Relaxed structures from a DFT study of these cases:
- an O vacancy with added NH near the interface of amorphous Al2O3 on amorphous InGaZnO4
- an O vacancy near the interface of amorphous Al2O3 on amorphous InGaZnO4

They can include metastable forms and reference structures, such as a clean host or a free molecule. Learned potentials proposed many of the starting structures, and made any amorphous part.

A periodic cell (Al52Ga20HIn20NO157Zn20, charge +4, net moment 2 μB), relaxed in r2SCAN:
271
Lattice="11 0 0 0 11 0 0 0 25.6374" pbc="T T T"
O 7.579 9.498 0.246
Ga 8.287 3.738 0.314
O 0.263 9.922 0.257
In 2.589 3.959 0.523
Zn 6.919 0.266 0.643
O 5.685 7.203 0.644
Zn 3.543 0.522 0.659
Ga 5.708 5.323 1.077
O 8.992 5.304 1.078
In 10.959 6.138 1.139
In 3.576 7.52 1.097
O 1.391 7.719 1.139
In 9.409 9.081 1.081
O 5.876 3.235 1.177
O 3.857 5.387 1.376
O 3.123 2.184 1.639
O 9.079 2.629 1.601
Zn 10.978 2.895 1.634
O 3.354 9.816 1.62
O 0.438 0.975 1.769
Zn 1.475 9.64 1.829
O 0.943 4.463 2.175
O 5.846 0.266 2.352
Ga 5.788 2.098 2.549
O 9.667 7.515 2.55
O 8.842 10.554 2.555
O 6.433 5.586 2.866
Zn 8.477 5.786 2.919
Ga 10.415 0.302 3.117
O 4.355 7.722 3.118
Ga 2.871 1.989 3.424
Zn 8.846 2.845 3.49
O 0.435 9.712 3.507
In 4.34 9.894 3.485
O 1.107 6.714 3.734
O 7.144 2.083 3.823
O 4.612 2.692 3.889
Zn 5.001 4.707 3.911
Ga 1.369 4.869 3.947
Ga 10.774 7.961 3.967
O 2.987 0.366 4.244
O 9.381 4.512 4.234
In 7.445 10.924 4.166
Zn 2.918 7.134 4.281
In 6.098 7.351 4.305
O 1.687 2.993 4.365
O 10.105 1.419 4.552
O 3.241 5.195 4.581
O 6.061 9.427 4.553
O 7.979 6.91 5.046
Zn 1.65 10.144 4.99
O 3.019 8.82 5.198
Ga 5.787 2.423 5.442
O 6.189 4.242 5.511
Zn 0.1 2.912 5.592
O 8.715 10.06 5.671
O 10.741 8.128 5.784
O 0.847 4.84 5.87
In 8.315 4.98 5.92
O 6.762 0.994 6.007
O 5.165 6.814 6.173
In 2.796 3.952 6.275
In 9.837 0.484 6.615
O 4.182 2.286 6.568
Zn 0.342 6.481 6.67
In 8.754 8.192 6.653
O 0.941 10.718 6.732
Zn 2.756 0.844 6.999
In 3.95 8.233 6.967
O 9.755 2.577 7.073
O 1.538 2.479 7.154
Zn 5.732 5.303 7.261
O 9.467 6.226 7.364
O 4.349 10.289 7.4
O 1.844 7.559 7.604
In 6.494 10.73 7.567
O 7.459 4.378 7.769
Ga 0.893 9.181 7.78
O 7.088 8.753 7.903
O 4.011 4.467 8.014
O 8.473 0.364 8.322
Ga 4.373 2.548 8.489
In 8.049 2.497 8.471
O 10.196 8.925 8.46
O 6.04 1.748 8.637
In 0.238 3.01 8.7
Zn 8.59 5.461 8.964
O 3.302 1.049 9.05
O 4.22 8.208 9.173
O 1.993 9.655 9.315
Ga 3.926 10.141 9.256
O 5.943 5.944 9.377
O 10.933 1.108 9.51
Zn 2.235 7.522 9.57
O 9.469 3.802 9.654
In 6.345 7.977 9.661
Ga 4.369 5.14 9.769
Zn 1.627 0.446 9.98
O 1.622 3.918 9.992
Ga 10.059 7.935 10.004
O 8.421 7.037 10.146
O 5.574 10.277 10.237
In 9.341 0.089 10.29
O 4.39 3.343 10.327
O 0.513 6.896 10.386
Zn 6.008 1.27 10.518
O 7.918 1.643 10.632
O 3.287 6.257 10.812
Ga 2.779 2.978 11.182
O 9.789 9.311 11.251
In 0.918 5.199 11.536
O 2.103 1.346 11.628
In 9.146 2.935 11.62
Ga 4.139 7.614 11.775
O 3.411 9.349 11.854
Zn 8.051 6.459 11.956
O 5.984 7.776 11.965
O 5.169 1.318 12.247
Zn 5.022 10.394 12.258
O 9.963 0.831 12.449
O 10.958 3.428 12.35
O 8.284 4.677 12.446
O 2.49 4.075 12.645
O 5.413 4.799 12.705
Ga 0.76 1.197 12.852
Ga 9.864 9.044 13.084
O 8.392 7.849 13.262
Ga 2.238 9.169 13.289
O 3.421 7.253 13.432
O 0.578 8.264 13.38
Zn 3.539 5.329 13.462
O 0.28 5.606 13.54
Ga 6.061 2.01 13.603
N 5.856 4.021 13.556
Ga 6.669 8.327 13.72
O 7.855 2.364 13.839
O 1.52 10.789 13.835
O 6.244 10.125 13.908
Al 0.101 3.916 14.111
Al 8.039 4.2 14.104
O 0.366 2.091 14.426
Al 0.566 6.944 14.588
O 9.553 9.951 14.635
In 9.368 1.031 14.719
O 9.518 3.913 15.036
O 7.485 5.643 15.001
O 3.097 9.228 14.996
H 3.012 2.663 15.058
O 5.742 7.614 15.219
O 5.46 1.456 15.279
Al 3.644 7.543 15.33
O 3.497 3.402 15.447
O 4.149 5.723 15.373
O 1.984 6.688 15.547
Al 1.991 10.498 15.603
Al 6.238 10.859 15.558
O 1.046 4.084 15.702
O 10.244 7.254 15.692
Al 5.855 5.797 15.819
Al 2.547 5.007 16.034
Al 8.671 6.52 16.095
O 7.836 0.333 16.164
O 2.262 1.148 16.166
Al 0.99 2.333 16.165
Al 9.867 9.007 16.172
O 0.518 9.752 16.33
Al 4.827 2.705 16.402
O 8.189 8.262 16.355
O 5.821 4.138 16.616
O 10.328 1.871 16.656
O 5.525 9.749 16.713
Al 9.496 3.48 16.843
Al 6.535 8.249 16.957
O 8.829 5.144 17.235
O 3.887 7.714 17.241
O 7.891 2.806 17.372
O 6.604 6.407 17.387
O 2.759 10.278 17.554
Al 7.179 4.41 17.716
Al 7.842 1.095 17.788
O 2.506 5.193 17.784
Al 4.187 9.358 17.825
O 4.304 2.018 17.889
O 1.468 2.618 17.995
Al 1.014 9.644 18.041
Al 2.636 1.134 18.123
Al 2.718 6.877 18.326
O 10.164 9.128 18.421
O 10.255 3.54 18.526
O 1.378 7.993 18.486
O 6.409 0.499 18.606
Al 10.801 1.799 18.733
Al 1.147 4.327 18.679
O 6.721 8.53 18.711
O 0.879 0.257 18.789
O 9.261 0.799 18.793
O 0.104 5.772 18.795
Al 7.188 6.837 19.216
Al 10.711 7.466 19.226
Al 9.436 5.106 19.251
O 8.942 6.894 19.303
O 7.441 4.82 19.392
Al 5.113 1.544 19.476
O 4.508 9.368 19.601
Al 9.442 10.26 19.644
O 3.342 0.936 19.825
Al 6.339 9.978 19.823
O 3.423 6.736 19.927
O 1.863 4.254 20.339
O 0.432 1.938 20.447
O 5.989 2.833 20.431
O 5.907 6.426 20.372
O 7.967 10.159 20.506
Al 0.955 0.207 20.716
Al 6.117 4.656 20.846
Al 4.796 7.787 20.759
O 2.067 9.791 20.804
O 5.543 0.385 20.863
O 9.778 4.757 20.946
O 0.133 7.494 20.943
Al 3.745 10.524 20.933
O 10.445 10.342 21.042
Al 2.93 5.493 21.085
O 6.152 8.82 21.436
Al 1.277 3.016 21.504
O 4.354 4.58 21.638
Al 6.597 1.689 21.83
Al 0.047 5.824 21.843
Al 1.656 8.204 21.775
O 3.575 8.255 22.011
O 8.265 2.369 22.244
O 1.806 6.301 22.169
Al 7.559 9.627 22.15
O 7.183 4.886 22.315
Al 8.873 4.232 22.41
O 0.979 0.487 22.509
O 2.673 2.471 22.504
O 0.414 4.002 22.643
O 3.847 10.957 22.739
Al 4.121 3.389 22.938
Al 10.583 10.253 22.866
O 6.958 0.124 22.986
O 9.042 9.095 22.98
O 5.597 2.43 23.119
O 9.763 5.979 23.087
Al 2.444 0.862 23.308
O 0.752 8.876 23.264
O 5.01 6.453 23.571
Al 4.132 7.923 23.644
Al 6.567 5.787 23.727
Al 5.327 10.85 23.734
Al 9.258 7.49 23.783
Al 8.718 1.751 23.867
O 9.995 0.539 24.176
O 9.316 3.56 24.207
O 7.562 7.197 24.204
O 5.357 9.144 24.238
Al 0.107 3.932 24.348
O 4.054 3.496 24.701
O 2.823 8.072 24.778
O 2.131 0.518 24.962
Al 5.712 2.67 25.02
Al 1.04 8.412 25.013
O 6.687 4.628 25.103
O 5.188 0.83 25.221
O 7.498 1.968 25.164
O 1.018 5.146 25.212
O 10.264 7.678 25.236
Al 6.549 8.256 25.215
O 0.578 2.57 25.354
Al 0.433 0.744 25.517

A periodic cell (Al52Ga20HIn20NO157Zn20, charge +2), relaxed in r2SCAN:
271
Lattice="11 0 0 0 11 0 0 0 25.6374" pbc="T T T"
O 7.594 9.476 0.241
Ga 8.3 3.72 0.328
O 0.287 9.911 0.258
In 2.591 3.931 0.517
Zn 6.925 0.24 0.634
Zn 3.572 0.505 0.667
O 5.717 7.183 0.661
Ga 5.719 5.298 1.077
O 9.007 5.282 1.102
In 10.974 6.121 1.147
In 3.594 7.495 1.075
O 1.409 7.702 1.127
In 9.426 9.071 1.086
O 5.885 3.2 1.19
O 3.867 5.364 1.355
O 3.124 2.167 1.639
O 9.074 2.611 1.621
Zn 10.973 2.873 1.648
O 3.376 9.781 1.596
O 0.437 0.957 1.778
Zn 1.5 9.623 1.83
O 0.959 4.432 2.171
O 5.834 0.237 2.315
O 9.693 7.492 2.541
Ga 5.829 2.053 2.563
O 8.866 10.526 2.565
O 6.446 5.527 2.863
Zn 8.509 5.748 2.961
Ga 10.437 0.267 3.146
O 4.374 7.673 3.086
Ga 2.879 1.96 3.424
Zn 8.862 2.79 3.524
O 0.471 9.683 3.504
In 4.363 9.85 3.464
O 1.136 6.672 3.695
O 7.171 1.997 3.849
O 4.63 2.63 3.897
Zn 5.026 4.637 3.91
Ga 1.391 4.83 3.948
Ga 10.81 7.927 3.952
O 2.998 0.321 4.201
In 7.484 10.866 4.219
O 9.414 4.46 4.252
Zn 2.95 7.081 4.253
In 6.129 7.29 4.268
O 1.697 2.963 4.368
O 6.108 9.351 4.468
O 10.134 1.402 4.566
O 3.27 5.144 4.583
O 8.005 6.835 5.028
Zn 1.681 10.111 5.011
O 3.045 8.775 5.144
Ga 5.76 2.34 5.473
O 6.253 4.141 5.478
Zn 0.116 2.892 5.603
O 8.822 10.056 5.65
O 10.745 8.072 5.752
O 0.875 4.842 5.868
O 6.632 0.851 6.013
In 8.392 4.927 5.974
O 5.152 6.762 6.113
In 2.796 3.975 6.335
O 4.175 2.342 6.628
In 8.774 8.177 6.64
In 9.865 0.487 6.696
Zn 0.364 6.478 6.698
O 0.962 10.692 6.731
In 3.972 8.219 6.929
Zn 2.76 0.842 7.047
O 9.698 2.632 7.047
Zn 5.705 5.2 7.094
O 1.523 2.489 7.166
O 4.235 10.297 7.333
O 9.504 6.184 7.369
O 1.852 7.566 7.591
In 6.442 10.729 7.711
O 7.396 4.467 7.817
O 7.046 8.697 7.778
Ga 0.905 9.189 7.833
O 4.089 4.563 8.072
O 8.453 0.381 8.312
O 10.194 8.884 8.433
In 8.017 2.537 8.52
Ga 4.37 2.577 8.572
O 6.034 1.812 8.687
In 0.203 3.021 8.717
Zn 8.603 5.495 9.017
O 3.314 1.041 9.065
O 4.261 8.168 9.087
Ga 3.914 10.103 9.21
O 10.968 1.012 9.284
O 2.005 9.634 9.355
Zn 2.219 7.458 9.551
In 6.392 8.048 9.645
O 9.435 3.784 9.658
Ga 4.437 5.175 9.877
O 6.07 5.943 9.928
O 5.706 10.28 9.87
Zn 1.637 0.458 9.992
O 1.544 3.966 9.996
Ga 10.005 7.92 10.024
O 8.369 7.083 10.114
In 9.391 0.128 10.286
O 4.319 3.37 10.359
O 0.479 6.884 10.368
Zn 6.039 1.143 10.582
O 7.919 1.633 10.596
O 3.288 6.331 10.798
Ga 2.692 3.05 11.201
O 9.852 9.34 11.21
O 2.075 1.386 11.616
In 0.814 5.237 11.605
In 9.08 2.925 11.697
Zn 7.203 6.087 11.697
Ga 4.133 7.681 11.79
O 5.946 7.924 11.929
O 3.434 9.45 11.876
O 10.006 0.872 12.3
O 5.184 1.349 12.284
O 10.946 3.427 12.367
O 8.382 4.756 12.388
O 2.462 4.176 12.629
Zn 4.784 10.549 12.696
O 5.627 5.212 12.819
Ga 0.751 1.171 12.859
Ga 9.77 8.962 13.026
O 8.337 7.834 13.171
Zn 3.748 5.304 13.319
Ga 2.198 9.083 13.299
O 3.299 7.309 13.393
O 0.51 8.246 13.41
Ga 5.961 2.346 13.586
O 7.862 2.334 13.643
O 0.202 5.596 13.614
Ga 6.694 8.326 13.712
O 1.551 10.768 13.806
N 6.002 4.221 13.889
Al 7.973 4.295 14.035
O 6.199 10.111 13.982
Al 0.021 3.899 14.13
O 0.31 2.045 14.432
O 9.54 10.038 14.508
Al 0.493 6.942 14.645
In 9.277 1.114 14.671
O 9.427 3.791 15.018
O 7.637 5.746 15.045
O 3.075 9.22 15.016
O 5.712 7.537 15.163
O 5.484 1.53 15.271
H 2.989 2.564 15.252
Al 5.848 5.542 15.337
O 4.065 5.713 15.3
Al 3.626 7.511 15.312
O 3.447 3.378 15.519
O 1.929 6.714 15.591
Al 1.957 10.49 15.589
Al 6.238 10.926 15.575
O 0.983 4.065 15.708
O 10.185 7.326 15.746
Al 2.511 4.996 15.981
Al 9.799 9.089 16.014
O 2.24 1.143 16.142
O 7.846 0.393 16.174
Al 0.955 2.318 16.165
Al 8.592 6.622 16.249
O 8.136 8.42 16.329
O 0.445 9.806 16.33
Al 4.855 2.764 16.412
O 10.319 1.873 16.71
O 5.79 4.229 16.653
O 5.499 9.77 16.693
Al 9.492 3.494 16.842
Al 6.465 8.212 16.901
O 3.913 7.71 17.233
O 8.936 5.165 17.271
O 7.872 2.876 17.389
O 6.837 6.454 17.398
O 2.729 10.284 17.549
Al 7.192 4.549 17.666
O 2.484 5.186 17.75
Al 7.856 1.159 17.794
Al 4.167 9.367 17.799
O 4.316 2.019 17.879
O 1.482 2.609 17.994
Al 0.963 9.651 18.038
Al 2.641 1.14 18.109
Al 2.709 6.869 18.279
O 10.294 3.556 18.543
O 1.392 8.008 18.477
O 6.426 0.526 18.605
O 10.204 9.154 18.55
Al 10.81 1.811 18.726
Al 1.15 4.326 18.67
O 6.673 8.552 18.69
O 0.875 0.261 18.813
O 9.25 0.841 18.835
O 0.143 5.792 18.87
Al 9.452 5.12 19.237
Al 7.217 6.887 19.197
O 8.968 6.919 19.331
Al 10.729 7.495 19.254
O 7.461 4.831 19.39
Al 5.124 1.564 19.46
O 4.489 9.392 19.592
Al 9.448 10.301 19.677
O 3.347 0.954 19.821
Al 6.338 9.996 19.788
O 3.43 6.733 19.889
O 1.899 4.237 20.329
O 5.997 2.842 20.439
O 5.928 6.447 20.358
O 0.443 1.945 20.459
O 7.958 10.153 20.502
Al 0.953 0.218 20.729
Al 4.795 7.8 20.71
Al 6.158 4.675 20.808
O 2.072 9.805 20.838
O 5.547 0.399 20.857
O 9.783 4.764 20.948
Al 3.75 10.548 20.915
O 0.139 7.519 20.979
Al 2.949 5.496 21.054
O 10.427 10.394 21.092
O 6.135 8.832 21.437
Al 1.304 3.019 21.498
O 4.378 4.601 21.634
Al 6.601 1.695 21.82
Al 0.055 5.828 21.826
Al 1.67 8.205 21.78
O 3.584 8.212 22
Al 7.559 9.62 22.137
O 8.277 2.363 22.248
O 1.817 6.283 22.15
O 7.2 4.883 22.313
Al 8.889 4.224 22.402
O 0.993 0.498 22.535
O 2.7 2.475 22.506
O 0.422 3.986 22.642
O 3.858 10.947 22.736
Al 4.146 3.404 22.929
Al 10.594 10.259 22.886
O 6.966 0.118 22.983
O 9.039 9.088 22.986
O 5.618 2.437 23.122
O 9.788 5.971 23.096
Al 2.467 0.868 23.314
O 0.762 8.878 23.277
O 5.024 6.427 23.626
Al 4.148 7.899 23.629
Al 6.585 5.763 23.732
Al 5.339 10.826 23.72
Al 9.273 7.484 23.779
Al 8.725 1.742 23.869
O 10.001 0.533 24.197
O 9.324 3.551 24.215
O 7.58 7.172 24.207
O 5.37 9.122 24.237
Al 0.114 3.924 24.344
O 4.068 3.484 24.7
O 2.836 8.054 24.763
O 2.154 0.524 24.972
Al 5.722 2.65 25.02
Al 1.053 8.399 25.014
O 6.703 4.604 25.113
O 5.198 0.812 25.204
O 7.51 1.95 25.168
O 1.026 5.136 25.212
O 10.274 7.67 25.238
Al 6.564 8.231 25.213
O 0.585 2.564 25.363
Al 0.453 0.736 25.527

A periodic cell (Al52Ga20HIn20NO157Zn20, charge +3, net moment 1 μB), relaxed in r2SCAN:
271
Lattice="11 0 0 0 11 0 0 0 25.6374" pbc="T T T"
O 7.579 9.496 0.245
Ga 8.284 3.739 0.321
O 0.266 9.923 0.256
In 2.581 3.954 0.521
Zn 6.916 0.263 0.639
Zn 3.547 0.524 0.661
O 5.693 7.2 0.654
Ga 5.703 5.318 1.085
O 8.989 5.304 1.086
In 10.959 6.137 1.147
In 3.576 7.516 1.088
O 1.391 7.718 1.133
In 9.41 9.082 1.086
O 5.872 3.229 1.182
O 3.85 5.388 1.359
O 3.116 2.185 1.636
O 9.071 2.628 1.607
Zn 10.971 2.888 1.639
O 3.361 9.806 1.604
O 0.432 0.971 1.77
Zn 1.483 9.639 1.828
O 0.942 4.454 2.174
O 5.846 0.265 2.339
O 9.671 7.51 2.548
Ga 5.811 2.091 2.559
O 8.851 10.549 2.559
O 6.431 5.567 2.872
Zn 8.481 5.777 2.936
Ga 10.425 0.29 3.13
O 4.358 7.708 3.105
Ga 2.88 1.984 3.423
Zn 8.862 2.827 3.506
O 0.448 9.701 3.505
In 4.354 9.88 3.47
O 1.116 6.7 3.713
O 7.159 2.064 3.836
O 4.622 2.675 3.892
Zn 5.017 4.688 3.943
Ga 1.372 4.855 3.949
Ga 10.785 7.948 3.964
O 2.991 0.346 4.209
O 9.384 4.503 4.239
In 7.465 10.908 4.188
Zn 2.927 7.117 4.273
In 6.103 7.33 4.301
O 1.691 2.981 4.363
O 6.082 9.401 4.516
O 10.117 1.414 4.557
O 3.246 5.179 4.579
O 7.984 6.886 5.046
Zn 1.668 10.132 4.992
O 3.034 8.805 5.182
Ga 5.78 2.396 5.462
O 6.199 4.213 5.528
Zn 0.114 2.895 5.606
O 8.764 10.055 5.661
O 10.74 8.099 5.773
O 0.853 4.835 5.865
In 8.331 4.959 5.939
O 6.717 0.937 6
O 5.158 6.787 6.154
In 2.8 3.952 6.29
O 4.175 2.281 6.577
In 9.859 0.474 6.656
Zn 0.344 6.471 6.685
In 8.76 8.185 6.654
O 0.959 10.697 6.728
Zn 2.755 0.835 7.026
In 3.957 8.222 6.957
O 9.748 2.578 7.072
O 1.534 2.477 7.155
Zn 5.742 5.302 7.278
O 9.472 6.209 7.373
O 4.322 10.291 7.385
O 1.844 7.55 7.6
In 6.473 10.729 7.615
O 7.468 4.369 7.784
Ga 0.903 9.174 7.798
O 7.073 8.737 7.875
O 4.014 4.463 8.024
O 8.463 0.347 8.318
O 10.199 8.89 8.444
Ga 4.375 2.547 8.504
In 8.059 2.49 8.498
O 6.041 1.747 8.638
In 0.241 3 8.719
Zn 8.604 5.442 8.988
O 3.306 1.044 9.057
O 4.218 8.195 9.127
Ga 3.919 10.12 9.249
O 1.992 9.641 9.331
O 10.951 1.032 9.373
O 5.947 5.947 9.361
Zn 2.241 7.497 9.572
O 9.48 3.777 9.68
In 6.339 7.985 9.659
Ga 4.385 5.139 9.786
Zn 1.63 0.442 9.99
O 1.625 3.902 10.003
Ga 10.057 7.902 9.997
O 8.406 7.03 10.141
O 5.592 10.257 10.178
In 9.37 0.093 10.285
O 4.407 3.344 10.336
O 0.511 6.859 10.38
Zn 6.019 1.251 10.528
O 7.927 1.637 10.602
O 3.298 6.261 10.801
Ga 2.798 2.975 11.198
O 9.81 9.296 11.217
O 2.097 1.347 11.62
In 0.918 5.174 11.568
In 9.114 2.908 11.684
Ga 4.139 7.576 11.824
O 5.976 7.822 11.941
O 3.422 9.323 11.854
Zn 7.993 6.447 11.962
O 5.141 1.279 12.22
Zn 5.036 10.37 12.265
O 9.991 0.804 12.361
O 10.981 3.37 12.371
O 8.431 4.719 12.465
O 2.514 4.089 12.639
Ga 0.75 1.22 12.848
O 5.574 5.065 12.965
Ga 9.861 9.046 13.047
O 8.387 7.872 13.226
Ga 2.233 9.167 13.281
O 3.391 7.208 13.448
O 0.572 8.259 13.37
Ga 5.96 2.153 13.544
Zn 3.701 5.235 13.46
O 0.24 5.584 13.553
O 7.863 2.304 13.703
N 6.084 4.048 13.654
Ga 6.67 8.314 13.717
O 1.524 10.796 13.82
O 6.24 10.104 13.901
Al 0.032 3.9 14.127
Al 7.955 4.231 14.088
O 0.29 2.049 14.449
Al 0.559 6.934 14.574
O 9.549 9.98 14.585
In 9.301 1.057 14.685
O 9.445 3.851 15.046
O 7.555 5.733 15.023
O 3.07 9.215 14.997
H 2.999 2.636 15.126
O 5.455 1.473 15.248
O 5.739 7.625 15.219
Al 3.621 7.522 15.325
O 3.489 3.407 15.447
O 4.146 5.729 15.422
Al 6.226 10.886 15.521
O 1.959 6.68 15.56
Al 1.978 10.505 15.589
O 1.02 4.064 15.693
O 10.246 7.286 15.682
Al 5.884 5.805 15.764
Al 2.535 4.999 16.02
O 2.253 1.161 16.146
Al 8.685 6.556 16.132
Al 9.859 9.038 16.103
O 7.825 0.35 16.16
Al 0.958 2.321 16.168
O 0.492 9.784 16.332
Al 4.851 2.724 16.374
O 8.199 8.306 16.375
O 5.846 4.154 16.595
O 10.319 1.869 16.71
O 5.52 9.776 16.699
Al 9.483 3.479 16.852
Al 6.526 8.268 16.939
O 3.876 7.731 17.239
O 8.851 5.158 17.256
O 7.884 2.821 17.407
O 6.617 6.422 17.381
O 2.747 10.297 17.545
Al 7.18 4.441 17.709
Al 7.842 1.103 17.787
O 2.482 5.195 17.776
Al 4.179 9.376 17.806
O 4.317 2.035 17.867
O 1.471 2.623 17.995
Al 0.994 9.657 18.042
Al 2.642 1.153 18.106
Al 2.705 6.882 18.307
O 10.265 3.559 18.538
O 1.377 8.008 18.486
O 10.179 9.144 18.475
O 6.411 0.506 18.61
Al 10.794 1.805 18.723
Al 1.133 4.333 18.677
O 6.7 8.543 18.704
O 0.874 0.265 18.801
O 9.247 0.81 18.815
O 0.106 5.793 18.818
Al 9.434 5.125 19.245
Al 7.178 6.853 19.203
Al 10.707 7.489 19.235
O 8.933 6.911 19.306
O 7.431 4.838 19.393
Al 5.118 1.562 19.46
O 4.495 9.387 19.594
Al 9.437 10.274 19.661
O 3.348 0.958 19.81
Al 6.331 9.991 19.814
O 3.414 6.742 19.912
O 1.861 4.258 20.338
O 0.423 1.947 20.45
O 5.985 2.847 20.431
O 5.901 6.443 20.371
O 7.957 10.155 20.509
Al 0.942 0.219 20.721
Al 4.781 7.802 20.739
Al 6.117 4.673 20.837
O 2.066 9.811 20.819
O 5.539 0.402 20.86
O 9.767 4.772 20.946
Al 3.743 10.552 20.919
O 0.124 7.512 20.956
Al 2.925 5.502 21.073
O 10.431 10.364 21.064
O 6.131 8.835 21.439
Al 1.273 3.023 21.501
O 4.35 4.595 21.636
Al 6.589 1.7 21.825
Al 0.039 5.834 21.838
Al 1.653 8.213 21.777
O 3.566 8.24 22.009
Al 7.548 9.628 22.149
O 8.26 2.374 22.246
O 1.798 6.301 22.163
O 7.179 4.893 22.316
Al 8.87 4.237 22.408
O 0.973 0.501 22.519
O 2.672 2.479 22.502
O 0.403 4.002 22.642
O 3.844 10.962 22.734
Al 4.12 3.4 22.934
Al 10.578 10.261 22.876
O 6.952 0.128 22.986
O 9.031 9.098 22.986
O 5.597 2.442 23.118
O 9.762 5.983 23.092
Al 2.444 0.871 23.309
O 0.748 8.884 23.269
O 5.005 6.447 23.594
Al 4.13 7.918 23.639
Al 6.564 5.784 23.733
Al 5.322 10.847 23.728
Al 9.254 7.494 23.785
Al 8.711 1.754 23.868
O 9.988 0.542 24.185
O 9.309 3.563 24.211
O 7.559 7.195 24.206
O 5.354 9.141 24.238
Al 0.1 3.934 24.348
O 4.049 3.495 24.699
O 2.82 8.071 24.772
O 2.133 0.526 24.964
Al 5.707 2.67 25.02
Al 1.037 8.412 25.014
O 6.684 4.624 25.108
O 5.184 0.83 25.213
O 7.494 1.967 25.166
O 1.011 5.148 25.212
O 10.26 7.68 25.238
Al 6.547 8.253 25.217
O 0.573 2.572 25.355
Al 0.434 0.746 25.52
